Relaxed structures from a DFT study of interstitial H near the interface of ZrO2/SiO2 on Si(001)

They can include metastable forms and reference structures, such as a clean host or a free molecule. Learned potentials proposed many of the starting structures, and made any amorphous part.

A periodic cell (H5O130Si122Zr33, charge +1), relaxed in r2SCAN:
290
Lattice="10.8885 0 0 0 10.8885 0 1.0815 -0.3679 38.1182" pbc="T T T"
O 2.871 2.741 0.176
O 8.334 8.13 0.239
Si 4.046 3.872 0.281
Si 9.476 9.287 0.271
Si 1.602 1.746 0.419
Si 2.023 7.056 0.373
Si 4.122 9.399 0.416
Si 7.215 6.984 0.503
Si 7.529 1.817 0.563
Si 9.202 3.596 0.609
Si 0.27 8.165 1.535
Si 2.841 0.062 1.613
Si 5.694 2.809 1.648
Si 8.503 0.044 1.718
Si 3.04 5.472 1.727
Si 5.648 8.211 1.749
Si 8.323 5.397 1.806
Si 0.115 2.777 1.864
Si 4.286 1.405 2.96
Si 9.822 6.803 2.981
Si 1.546 9.543 3.005
Si 7.053 9.593 3.042
Si 1.575 4.168 3.082
Si 4.355 6.816 3.128
Si 9.797 1.311 3.207
Si 6.941 4.118 3.171
Si 8.458 8.193 4.336
Si 5.655 0.071 4.363
Si 2.943 2.747 4.384
Si 2.924 8.189 4.391
Si 0.276 -0.039 4.501
Si 8.362 2.723 4.454
Si 0.225 5.498 4.451
Si 5.648 5.484 4.543
Si 4.273 9.608 5.725
Si 1.62 1.38 5.805
Si 6.994 1.382 5.797
Si 4.27 4.08 5.818
Si 9.741 4.103 5.797
Si 7.135 6.833 5.754
Si 1.568 6.861 5.8
Si 9.757 9.51 5.806
Si 5.902 8.431 6.937
Si 8.393 0.024 7.121
Si 2.851 5.412 7.132
Si 2.955 0.027 7.193
Si 0.209 2.72 7.15
Si 5.641 2.728 7.165
Si 8.401 5.458 7.195
Si 0.204 8.162 7.188
H 5.037 7.411 7.812
Si 9.725 1.368 8.517
Si 1.533 4.083 8.544
Si 6.998 4.081 8.522
Si 1.565 9.53 8.523
Si 4.315 1.385 8.557
Si 9.75 6.808 8.57
Si 7.087 9.603 8.569
Si 4.057 6.57 8.753
Si 5.684 0.032 9.911
Si 11.053 -0.029 9.871
Si 8.342 2.706 9.89
Si 2.947 2.767 9.886
Si 11.082 5.434 9.931
Si 8.373 8.162 9.922
Si 5.66 5.375 9.97
Si 2.895 8.201 9.951
Si 1.554 1.367 11.126
Si 9.673 4.075 11.248
Si 7.023 1.356 11.336
Si 1.551 6.8 11.294
Si 6.982 6.816 11.28
Si 4.363 9.528 11.251
Si 9.7 9.529 11.317
Si 4.298 4.056 11.363
Si 2.964 0.074 12.454
Si 11.051 2.644 12.486
Si 8.329 5.448 12.633
Si 11.088 8.165 12.648
Si 8.321 -0.047 12.746
Si 5.674 2.699 12.739
Si 2.953 5.499 12.667
Si 5.673 8.172 12.693
Si 1.516 4.027 13.769
Si 1.664 9.596 13.797
Si 4.269 1.286 14.002
Si 9.775 1.314 13.982
Si 9.717 6.802 13.996
Si 7.004 4.11 14.097
Si 4.242 6.906 14.102
Si 6.994 9.475 14.213
Si 2.613 2.506 15.129
Si 10.932 5.174 15.136
Si 0.547 0.169 15.218
Si 8.721 2.953 15.257
Si 3.265 8.754 15.28
Si 5.083 10.378 15.311
Si 5.831 5.755 15.378
Si 8.229 7.839 15.523
O 1.552 1.379 15.658
O 9.841 4.07 15.727
O 7.041 6.762 15.81
H 0.845 5.808 16.204
O 3.046 3.329 16.454
O 8.172 2.174 16.578
O 11.185 10.22 16.603
H 5.364 -0.078 16.709
O 2.467 8.618 16.729
O 5.079 5.417 16.775
O 8.899 8.102 16.997
Si 1.27 9.342 17.589
O 6.476 3.579 17.906
Si 2.576 3.378 18.01
O 10.012 5.912 18.01
Si 7.849 2.731 18.073
O 1.056 3.983 18.107
Si 5.299 4.655 18.182
Si 9.768 7.499 18.248
O 11.21 8.232 18.275
O 9.22 3.479 18.546
O 2.653 1.888 18.6
O 3.817 4.198 18.687
Si 10.494 4.506 18.691
O 1.967 10.252 18.721
O 7.417 1.539 19.042
O 5.926 5.585 19.344
Si 2.059 0.747 19.568
O 8.979 7.738 19.665
O 11.448 1.249 19.944
O 6.631 10.107 20.029
Si 7.518 0.564 20.317
O 10.734 4.776 20.252
O 9.113 0.26 20.473
O 2.945 0.563 20.898
Si 6.38 5.211 20.861
Si 10.376 1.023 21.112
O 7.832 4.563 21.105
Si 9.193 8.014 21.26
Zr 5.962 8.83 21.374
O 5.301 4.157 21.495
O 6.363 6.678 21.566
O 10.395 8.961 21.571
O 7.077 1.218 21.716
O 3.265 5.75 21.738
O 10.02 2.417 21.924
Zr 9.723 4.473 21.876
O 4.113 8.234 21.949
O 9.327 6.615 22.124
O 7.859 8.615 22.078
O 2.872 3.135 22.204
O 1.526 7.648 22.242
Si 3.909 4.358 22.259
O 11.017 0.276 22.403
Si 3.004 7.168 22.457
O 5.316 10.33 22.645
Zr 3.177 1.019 22.824
O 11.306 4.815 23.202
Zr 0.669 9.213 23.183
Zr 7.585 6.653 23.4
O 2.557 9.951 23.36
Zr 6.586 0.863 23.622
O 4.901 1.975 23.684
O 1.614 1.799 23.808
O 3.865 4.583 23.915
O 6.47 5.025 23.919
Zr 10.431 1.532 24.044
O 8.863 4.877 23.996
O 8.415 2.006 24.082
O 3.335 7.193 24.125
O 5.878 7.635 24.112
Zr 1.858 3.821 24.223
Zr 4.417 9.206 24.224
Zr 10.428 6.019 24.824
O 11.46 7.831 24.771
O 10.636 10.601 24.836
O 8.729 7.466 24.865
O 6.242 10.146 24.963
Zr 7.524 3.629 25.135
Zr 5.028 5.942 25.083
O 3.723 0.31 25.166
O 10.99 3.091 25.33
O 6.595 1.678 25.647
O 1.384 5.465 25.56
Zr 4.544 2.213 25.836
O 2.713 3.024 25.986
O 5.596 4.02 26.047
Zr 2.133 7.306 26.13
O 3.723 8.747 26.138
O 6.703 6.275 26.435
O 3.759 6.018 26.636
O 8.593 9.771 26.62
O 9.78 5.997 26.705
Zr 6.794 -0.229 26.862
Zr 8.296 7.596 26.88
Zr 10.512 10.411 26.91
O 1.474 0.788 26.996
O 8.004 3.75 27.043
O 1.289 9.126 27.001
Zr 3.035 10.462 27.023
O 9.928 1.466 27.139
Zr 0.937 2.739 27.238
O 4.722 0.874 27.467
O 6.482 8.823 27.692
Zr 6.502 4.91 28.018
O 9.983 7.965 28.125
O 1.864 6.847 28.188
O 7.28 1.122 28.323
O 10.401 3.931 28.331
O 2.257 3.75 28.449
Zr 8.903 2.483 28.549
O 4.908 3.649 28.58
Zr 3.357 5.464 28.636
O 8.027 6.191 28.68
Zr 9.966 5.882 28.883
O 5.209 6.384 28.996
O 2.819 9.653 29.001
O 10.618 10.345 29.029
Zr 0.848 8.527 29.127
Zr 5.61 1.861 29.359
O 0.868 1.882 29.528
Zr 5.783 8.325 29.546
O 7.302 3.461 29.562
O 5.41 10.492 29.83
O 3.715 1.497 30.036
O 11.042 6.983 30.282
Zr 2.333 2.958 30.365
O 9.235 1.857 30.465
O 2.858 5.113 30.53
O 7.4 8.215 30.558
Zr 3.586 10.348 30.683
Zr 10.883 0.49 30.767
O 9.554 4.653 30.922
O 0.983 9.388 31.048
O 4.434 8.476 31.088
O 5.849 2.489 31.425
Zr 7.922 3.248 31.576
O 1.949 0.896 31.795
O 1.053 3.687 31.869
Si 7.705 8.422 32.13
O 3.523 3.395 32.237
Si 10.579 4.517 32.151
O 7.073 4.951 32.26
Zr 11.17 7.909 32.323
O 2.419 7.226 32.45
O 9.171 7.881 32.416
O 9.871 0.066 32.478
O 7.435 9.968 32.509
Zr 2.525 5.191 32.648
Si 4.837 2.603 32.695
O 7.818 1.719 32.845
O 11.225 5.842 32.8
O 3.19 9.855 32.898
O 6.512 7.599 32.958
Si 8.399 0.246 33.119
O 4.259 1.134 33.101
Si 2.743 0.498 33.177
O 4.737 5.946 33.176
Zr 4.08 7.981 33.169
O 9.768 3.618 33.276
Si 6.384 5.949 33.291
O 5.446 3.321 34.034
O 11.214 8.732 34.143
O 1.922 0.798 34.505
O 2.405 5.211 34.623
O 8.258 0.068 34.747
O 7.2 5.838 34.704
Si 9.987 3.454 34.923
O 3.405 7.624 35.034
O 11.508 2.898 35.285
O 8.797 2.521 35.465
O 3.489 2.555 35.537
O 9.647 4.923 35.504
O 9.259 7.481 35.453
Si 1.957 1.97 35.628
Si 5.116 2.808 35.555
Si 2.427 6.461 35.641
Si 10.756 8.15 35.564
Si 7.815 1.254 35.746
O 6.202 1.585 35.728
Si 8.493 6.068 35.665
O 11.818 6.998 35.969
O 5.44 3.82 36.804
O 10.801 9.246 36.802
O 1.87 1.278 37.101
O 2.871 5.882 37.104
O 7.867 6.01 37.172
O 8.159 0.789 37.253
H 5.859 9.608 37.332
H 10.786 3.672 37.414
O 4.132 7.885 38.067

A periodic cell (H5O130Si122Zr33, net moment 1 μB), relaxed in r2SCAN:
290
Lattice="10.8885 0 0 0 10.8885 0 1.0815 -0.3679 38.1182" pbc="T T T"
O 2.849 2.718 0.15
O 8.308 8.107 0.209
Si 4.029 3.843 0.294
Si 9.451 9.264 0.284
Si 1.584 1.724 0.418
Si 1.991 7.024 0.39
Si 4.092 9.361 0.412
Si 7.182 6.971 0.5
Si 7.506 1.789 0.577
Si 9.174 3.568 0.611
Si 2.814 0.026 1.595
Si 0.233 8.136 1.553
Si 8.475 0.014 1.734
Si 5.667 2.766 1.661
Si 3.022 5.446 1.733
Si 8.279 5.372 1.788
Si 5.625 8.194 1.757
Si 0.094 2.753 1.859
Si 4.265 1.338 2.957
Si 9.749 6.782 2.985
Si 1.525 9.522 3.006
Si 1.552 4.142 3.079
Si 4.335 6.796 3.137
Si 7.026 9.567 3.068
Si 9.778 1.29 3.211
Si 6.914 4.096 3.17
Si 5.622 0.021 4.403
Si 2.918 2.688 4.351
Si 0.171 5.474 4.419
Si 2.913 8.183 4.398
Si 8.397 8.158 4.387
Si 8.34 2.704 4.457
Si 5.636 5.467 4.549
Si 0.254 10.827 4.506
Si 1.504 6.851 5.739
Si 1.604 1.358 5.807
Si 6.978 1.364 5.806
Si 4.252 4.012 5.753
Si 9.724 4.084 5.797
Si 7.055 6.828 5.83
Si 4.281 9.537 5.789
Si 9.735 9.494 5.817
Si 2.693 5.259 6.923
Si 8.383 0.016 7.136
Si 2.956 0.018 7.187
Si 5.634 2.733 7.167
Si 11.089 2.708 7.154
Si 8.397 5.451 7.192
Si 0.208 8.158 7.192
Si 5.728 8.254 7.158
H 3.667 6.155 7.813
Si 9.724 1.363 8.518
Si 1.524 4.074 8.534
Si 7.004 4.085 8.527
Si 1.576 9.53 8.528
Si 7.068 9.583 8.543
Si 4.32 1.383 8.556
Si 9.75 6.812 8.57
Si 4.596 7.098 8.833
Si 5.709 0.043 9.906
Si 11.076 -0.012 9.868
Si 8.36 2.721 9.889
Si 2.977 2.797 9.87
Si 11.11 5.46 9.919
Si 8.39 8.19 9.918
Si 5.731 5.442 9.972
Si 2.95 8.252 9.963
Si 1.584 1.397 11.117
Si 9.701 4.101 11.241
Si 7.04 1.377 11.331
Si 4.333 4.113 11.324
Si 1.599 6.827 11.268
Si 7.05 6.833 11.307
Si 9.729 9.546 11.313
Si 4.376 9.585 11.272
Si 2.998 0.142 12.473
Si 11.077 2.67 12.472
Si 11.135 8.189 12.633
Si 8.347 -0.025 12.74
Si 5.701 2.747 12.716
Si 2.985 5.527 12.654
Si 8.401 5.482 12.657
Si 5.701 8.198 12.678
Si 1.546 4.05 13.755
Si 1.698 9.634 13.787
Si 4.31 1.346 14.014
Si 9.803 1.342 13.973
Si 9.782 6.837 14.018
Si 7.044 4.141 14.084
Si 4.275 6.934 14.095
Si 7.019 9.497 14.206
Si 2.638 2.536 15.125
Si 10.978 5.191 15.144
Si 0.578 0.2 15.208
Si 8.754 2.985 15.246
Si 3.296 8.786 15.267
Si 5.114 10.412 15.302
Si 5.869 5.781 15.363
Si 8.257 7.866 15.515
O 1.585 1.404 15.669
O 9.876 4.094 15.742
O 7.079 6.78 15.822
H 0.899 5.789 16.227
O 3.05 3.366 16.46
O 8.196 2.211 16.576
O 11.207 10.254 16.601
H 5.393 -0.058 16.706
O 2.493 8.648 16.725
O 5.12 5.426 16.768
O 8.913 8.136 17.005
Si 1.292 9.368 17.573
O 6.479 3.572 17.948
Si 2.59 3.408 18.01
O 10.031 5.942 18.021
Si 7.868 2.747 18.068
O 1.068 4.002 18.134
Si 5.315 4.671 18.175
Si 9.788 7.532 18.242
O 11.231 8.264 18.276
O 2.673 1.921 18.615
O 9.227 3.508 18.564
O 3.829 4.231 18.69
Si 10.503 4.532 18.691
O 1.985 10.273 18.719
O 7.467 1.536 19.033
O 5.94 5.603 19.345
Si 2.073 0.768 19.558
O 9.002 7.762 19.67
O 0.57 1.264 19.943
O 6.647 10.118 20.031
Si 7.538 0.574 20.314
O 10.736 4.798 20.261
O 9.128 0.259 20.502
O 2.952 0.578 20.898
Si 6.379 5.219 20.858
Si 10.396 1.032 21.114
O 7.829 4.574 21.124
Si 9.197 8.023 21.265
Zr 5.967 8.836 21.361
O 5.299 4.166 21.492
O 6.357 6.683 21.573
O 10.386 8.977 21.604
O 7.081 1.233 21.709
O 3.264 5.761 21.74
O 10.032 2.423 21.932
Zr 9.727 4.482 21.872
O 4.12 8.242 21.964
O 9.331 6.624 22.129
O 7.855 8.616 22.078
O 2.866 3.146 22.205
O 1.53 7.661 22.246
Si 3.907 4.367 22.256
O 11.054 0.292 22.403
Si 3.007 7.177 22.462
O 5.33 10.33 22.64
Zr 3.172 1.028 22.819
O 11.307 4.823 23.208
Zr 0.676 9.226 23.194
Zr 7.584 6.653 23.397
O 2.567 9.96 23.365
Zr 6.589 0.871 23.612
O 4.9 1.977 23.679
O 1.621 1.81 23.822
O 3.867 4.589 23.914
O 6.471 5.026 23.922
Zr 10.436 1.542 24.042
O 8.864 4.883 24.002
O 8.418 2.01 24.082
O 3.336 7.197 24.13
O 5.881 7.634 24.125
Zr 1.861 3.831 24.227
Zr 4.426 9.209 24.221
Zr 10.428 6.027 24.826
O 11.461 7.838 24.777
O 10.635 10.609 24.834
O 8.727 7.469 24.867
O 6.248 10.152 24.959
Zr 7.527 3.632 25.137
Zr 5.03 5.944 25.087
O 3.729 0.315 25.174
O 10.989 3.096 25.333
O 6.595 1.683 25.643
O 1.383 5.471 25.565
Zr 4.544 2.214 25.834
O 2.716 3.031 25.991
O 5.598 4.022 26.049
Zr 2.137 7.311 26.133
O 3.725 8.752 26.138
O 6.703 6.277 26.439
O 3.76 6.021 26.638
O 8.594 9.773 26.621
O 9.778 6.001 26.707
Zr 6.795 -0.224 26.858
Zr 8.295 7.598 26.882
Zr 10.514 10.414 26.911
O 1.476 0.79 26.992
O 8.005 3.752 27.045
O 1.291 9.13 27.004
Zr 3.038 10.465 27.026
O 9.927 1.468 27.14
Zr 0.937 2.741 27.24
O 4.725 0.879 27.469
O 6.476 8.832 27.691
Zr 6.502 4.911 28.021
O 9.982 7.967 28.127
O 1.87 6.853 28.191
O 7.28 1.125 28.322
O 10.4 3.934 28.33
O 2.255 3.753 28.45
Zr 8.904 2.485 28.552
O 4.906 3.655 28.582
Zr 3.357 5.464 28.64
O 8.026 6.193 28.683
Zr 9.964 5.882 28.888
O 5.209 6.387 28.997
O 2.818 9.659 29.005
O 10.616 10.347 29.026
Zr 0.846 8.528 29.131
Zr 5.608 1.863 29.361
O 0.863 1.884 29.523
Zr 5.774 8.33 29.547
O 7.3 3.46 29.561
O 5.41 10.501 29.835
O 3.71 1.501 30.029
O 11.043 6.98 30.28
Zr 2.327 2.96 30.366
O 9.234 1.858 30.464
O 2.854 5.112 30.529
O 7.392 8.215 30.552
Zr 3.587 10.354 30.689
Zr 10.88 0.49 30.768
O 9.548 4.656 30.917
O 0.97 9.388 31.05
O 4.429 8.48 31.087
O 5.841 2.493 31.423
Zr 7.916 3.249 31.581
O 1.943 0.895 31.787
O 1.043 3.686 31.866
Si 7.696 8.418 32.126
O 3.514 3.392 32.235
Si 10.57 4.516 32.151
O 7.057 4.953 32.243
Zr 11.162 7.91 32.334
O 2.409 7.226 32.449
O 9.162 7.874 32.404
O 9.862 0.064 32.472
O 7.429 9.964 32.502
Si 4.829 2.602 32.696
Zr 2.517 5.189 32.653
O 7.808 1.712 32.833
O 11.216 5.841 32.798
O 3.176 9.853 32.897
O 6.501 7.597 32.95
Si 8.39 0.242 33.118
O 4.251 1.125 33.081
Si 2.733 0.497 33.174
O 4.725 5.945 33.166
Zr 4.066 7.979 33.18
O 9.751 3.618 33.269
Si 6.371 5.946 33.282
O 5.436 3.316 34.034
O 11.191 8.737 34.144
O 1.905 0.798 34.493
O 2.399 5.205 34.618
O 8.247 0.062 34.741
O 7.188 5.829 34.689
Si 9.971 3.45 34.924
O 3.391 7.609 35.033
O 11.496 2.897 35.268
O 8.78 2.511 35.45
O 9.241 7.475 35.433
O 3.475 2.548 35.517
O 9.627 4.919 35.496
Si 1.943 1.966 35.628
Si 5.104 2.798 35.561
Si 2.409 6.448 35.65
Si 10.734 8.148 35.568
O 6.189 1.57 35.712
Si 8.473 6.065 35.664
Si 7.802 1.244 35.751
O 11.796 6.986 35.942
O 5.43 3.801 36.809
O 10.786 9.231 36.808
O 1.852 1.267 37.088
O 2.833 5.86 37.107
O 8.147 0.776 37.249
O 7.831 6.011 37.156
H 5.826 9.556 37.317
H 10.746 3.622 37.403
O 4.105 7.842 38.06

A periodic cell (H5O130Si122Zr33, net moment 1 μB), relaxed in r2SCAN:
290
Lattice="10.8885 0 0 0 10.8885 0 1.0815 -0.3679 38.1182" pbc="T T T"
O 2.859 2.735 0.158
O 8.339 8.104 0.219
Si 4.05 3.849 0.295
Si 9.479 9.264 0.285
Si 1.603 1.73 0.43
Si 2.049 7.051 0.379
Si 4.132 9.39 0.437
Si 7.216 6.966 0.512
Si 7.527 1.776 0.572
Si 9.195 3.561 0.614
Si 0.287 8.147 1.53
Si 2.837 0.046 1.63
Si 5.686 2.752 1.645
Si 8.499 0.011 1.739
Si 3.053 5.461 1.738
Si 8.325 5.372 1.801
Si 5.654 8.193 1.765
Si 0.114 2.758 1.873
Si 4.283 1.372 2.994
Si 9.84 6.781 2.964
Si 1.535 9.531 3.019
Si 6.935 4.075 3.144
Si 1.581 4.154 3.086
Si 7.048 9.564 3.074
Si 9.794 1.291 3.218
Si 4.357 6.813 3.152
Si 8.492 8.165 4.322
Si 5.641 0.026 4.409
Si 2.939 2.737 4.399
Si 2.912 8.188 4.408
Si 8.355 2.702 4.457
Si 5.644 5.42 4.513
Si 0.229 5.484 4.453
Si 0.263 10.838 4.521
Si 7.312 6.603 5.604
Si 1.599 1.389 5.82
Si 6.98 1.371 5.808
Si 4.253 4.083 5.836
Si 9.761 4.069 5.79
Si 1.564 6.851 5.806
Si 9.739 9.497 5.825
Si 4.22 9.608 5.777
H 6.44 7.594 6.518
Si 8.351 -0.001 7.135
Si 2.923 0.05 7.2
Si 0.215 2.725 7.158
Si 5.632 2.733 7.171
Si 8.455 5.393 7.205
Si 2.899 5.477 7.158
Si 0.205 8.166 7.195
Si 5.376 8.461 7.422
Si 9.7 1.37 8.506
Si 1.546 4.13 8.525
Si 6.986 4.094 8.529
Si 1.556 9.543 8.54
Si 4.301 1.397 8.565
Si 4.217 6.808 8.585
Si 9.735 6.827 8.57
Si 7.016 9.625 8.598
Si 11.036 -0.007 9.866
Si 8.332 2.721 9.889
Si 2.939 2.806 9.873
Si 5.639 5.462 9.899
Si 11.082 5.461 9.924
Si 2.905 8.198 9.933
Si 8.347 8.189 9.912
Si 5.674 0.077 9.95
Si 1.543 1.398 11.11
Si 9.666 4.101 11.233
Si 4.335 9.555 11.249
Si 4.297 4.128 11.315
Si 1.54 6.842 11.287
Si 6.971 6.835 11.267
Si 9.679 9.558 11.307
Si 7.008 1.407 11.357
Si 2.945 0.106 12.447
Si 11.043 2.673 12.474
Si 8.32 5.477 12.62
Si 11.067 8.197 12.639
Si 8.307 -0.014 12.743
Si 5.654 2.769 12.722
Si 2.941 5.535 12.65
Si 5.662 8.201 12.68
Si 1.509 4.057 13.758
Si 1.643 9.63 13.791
Si 4.256 1.333 13.978
Si 9.767 1.346 13.975
Si 9.7 6.833 13.99
Si 6.994 4.152 14.092
Si 4.233 6.935 14.092
Si 6.981 9.505 14.204
Si 2.603 2.535 15.117
Si 10.92 5.203 15.121
Si 0.538 0.205 15.215
Si 8.711 2.989 15.242
Si 3.255 8.788 15.26
Si 5.069 10.419 15.287
Si 5.825 5.792 15.372
Si 8.213 7.87 15.516
O 1.546 1.411 15.668
O 9.831 4.101 15.732
O 7.02 6.806 15.835
H 0.828 5.833 16.198
O 3.045 3.35 16.453
O 8.162 2.211 16.572
O 11.177 10.26 16.611
H 5.34 -0.039 16.689
O 2.462 8.651 16.723
O 5.082 5.429 16.776
O 8.891 8.129 16.998
Si 1.264 9.37 17.576
O 6.463 3.584 17.947
Si 2.573 3.4 18
O 10.009 5.938 18.023
Si 7.847 2.749 18.066
O 1.051 4.001 18.112
Si 5.291 4.673 18.18
Si 9.764 7.528 18.239
O 11.205 8.262 18.276
O 2.651 1.914 18.608
O 9.213 3.501 18.555
O 3.808 4.222 18.691
Si 10.489 4.526 18.682
O 1.962 10.269 18.724
O 7.443 1.542 19.035
O 5.915 5.606 19.349
Si 2.057 0.766 19.559
O 8.98 7.762 19.668
O 11.446 1.267 19.948
O 6.635 10.12 20.032
Si 7.524 0.577 20.314
O 10.731 4.785 20.252
O 9.114 0.263 20.497
O 2.941 0.578 20.896
Si 6.373 5.22 20.857
Si 10.381 1.033 21.116
O 7.826 4.576 21.113
Si 9.19 8.023 21.261
Zr 5.963 8.835 21.363
O 5.298 4.164 21.496
O 6.356 6.684 21.573
O 10.386 8.971 21.594
O 7.071 1.235 21.711
O 3.263 5.759 21.741
O 10.022 2.424 21.935
Zr 9.723 4.483 21.867
O 4.117 8.242 21.965
O 9.325 6.623 22.125
O 7.852 8.619 22.08
O 2.866 3.145 22.207
O 1.527 7.658 22.247
Si 3.906 4.366 22.258
O 11.033 0.288 22.405
Si 3.004 7.175 22.463
O 5.323 10.331 22.641
Zr 3.172 1.026 22.817
O 11.304 4.821 23.205
Zr 0.67 9.223 23.191
Zr 7.582 6.653 23.398
O 2.561 9.959 23.364
Zr 6.585 0.869 23.614
O 4.897 1.977 23.683
O 1.617 1.806 23.816
O 3.865 4.589 23.915
O 6.469 5.025 23.921
Zr 10.433 1.54 24.045
O 8.862 4.882 24.001
O 8.415 2.007 24.084
O 3.334 7.196 24.131
O 5.879 7.634 24.125
Zr 1.859 3.827 24.224
Zr 4.422 9.208 24.222
Zr 10.428 6.024 24.824
O 11.46 7.837 24.776
O 10.637 10.606 24.837
O 8.728 7.468 24.867
O 6.248 10.149 24.959
Zr 7.525 3.631 25.136
Zr 5.029 5.943 25.087
O 3.729 0.311 25.174
O 10.99 3.094 25.334
O 6.594 1.68 25.645
O 1.384 5.469 25.561
Zr 4.544 2.212 25.836
O 2.715 3.028 25.988
O 5.597 4.02 26.049
Zr 2.136 7.308 26.132
O 3.725 8.748 26.138
O 6.706 6.273 26.439
O 3.759 6.019 26.638
O 8.596 9.772 26.622
O 9.782 6 26.706
Zr 6.796 -0.227 26.858
Zr 8.298 7.596 26.882
Zr 10.516 10.411 26.912
O 1.479 0.788 26.994
O 8.007 3.749 27.044
O 1.292 9.127 27.005
Zr 3.04 10.461 27.027
O 9.932 1.465 27.14
Zr 0.941 2.739 27.241
O 4.726 0.875 27.47
O 6.481 8.827 27.69
Zr 6.505 4.908 28.021
O 9.984 7.965 28.128
O 1.87 6.849 28.191
O 7.284 1.123 28.321
O 10.404 3.932 28.33
O 2.261 3.751 28.45
Zr 8.907 2.483 28.552
O 4.912 3.65 28.584
Zr 3.36 5.464 28.64
O 8.03 6.19 28.682
Zr 9.969 5.881 28.888
O 5.213 6.384 28.995
O 2.823 9.655 29.006
O 10.621 10.345 29.028
Zr 0.85 8.526 29.132
Zr 5.615 1.861 29.363
O 0.873 1.882 29.524
Zr 5.784 8.325 29.546
O 7.307 3.46 29.563
O 5.417 10.496 29.834
O 3.718 1.497 30.033
O 11.048 6.978 30.281
Zr 2.337 2.958 30.368
O 9.242 1.856 30.463
O 2.865 5.109 30.531
O 7.401 8.205 30.553
Zr 3.594 10.35 30.688
Zr 10.889 0.489 30.768
O 9.559 4.653 30.921
O 4.438 8.475 31.084
O 0.981 9.386 31.05
O 5.85 2.491 31.424
Zr 7.926 3.247 31.582
O 1.951 0.893 31.792
O 1.055 3.684 31.868
Si 7.708 8.415 32.126
O 3.525 3.39 32.239
Si 10.581 4.513 32.153
O 7.074 4.95 32.254
Zr 11.175 7.907 32.335
O 2.423 7.221 32.447
O 9.175 7.876 32.407
O 9.873 0.061 32.471
O 7.439 9.962 32.494
Si 4.84 2.598 32.699
Zr 2.528 5.186 32.657
O 7.819 1.71 32.832
O 11.228 5.838 32.801
O 3.187 9.849 32.893
O 6.516 7.595 32.956
Si 8.399 0.239 33.114
O 4.262 1.122 33.083
Si 2.745 0.493 33.177
O 4.741 5.942 33.173
Zr 4.081 7.976 33.175
O 9.767 3.612 33.272
Si 6.387 5.944 33.293
O 5.452 3.309 34.037
O 11.209 8.728 34.147
O 1.923 0.789 34.502
O 2.414 5.209 34.623
O 8.256 0.054 34.736
O 7.204 5.83 34.7
Si 9.99 3.443 34.927
O 3.404 7.62 35.027
O 11.516 2.889 35.271
O 8.799 2.502 35.449
O 9.261 7.468 35.441
O 3.494 2.541 35.522
O 9.645 4.911 35.5
Si 1.962 1.958 35.635
Si 5.122 2.794 35.565
Si 10.753 8.143 35.574
Si 7.821 1.235 35.75
O 6.208 1.568 35.721
Si 8.493 6.059 35.674
Si 2.432 6.456 35.651
O 11.818 6.987 35.956
O 5.447 3.802 36.809
O 10.801 9.233 36.807
O 1.873 1.263 37.099
O 2.884 5.879 37.103
O 8.18 0.758 37.242
O 7.862 6.002 37.171
H 10.769 3.612 37.405
H 5.875 9.614 37.361
O 4.162 7.871 38.048
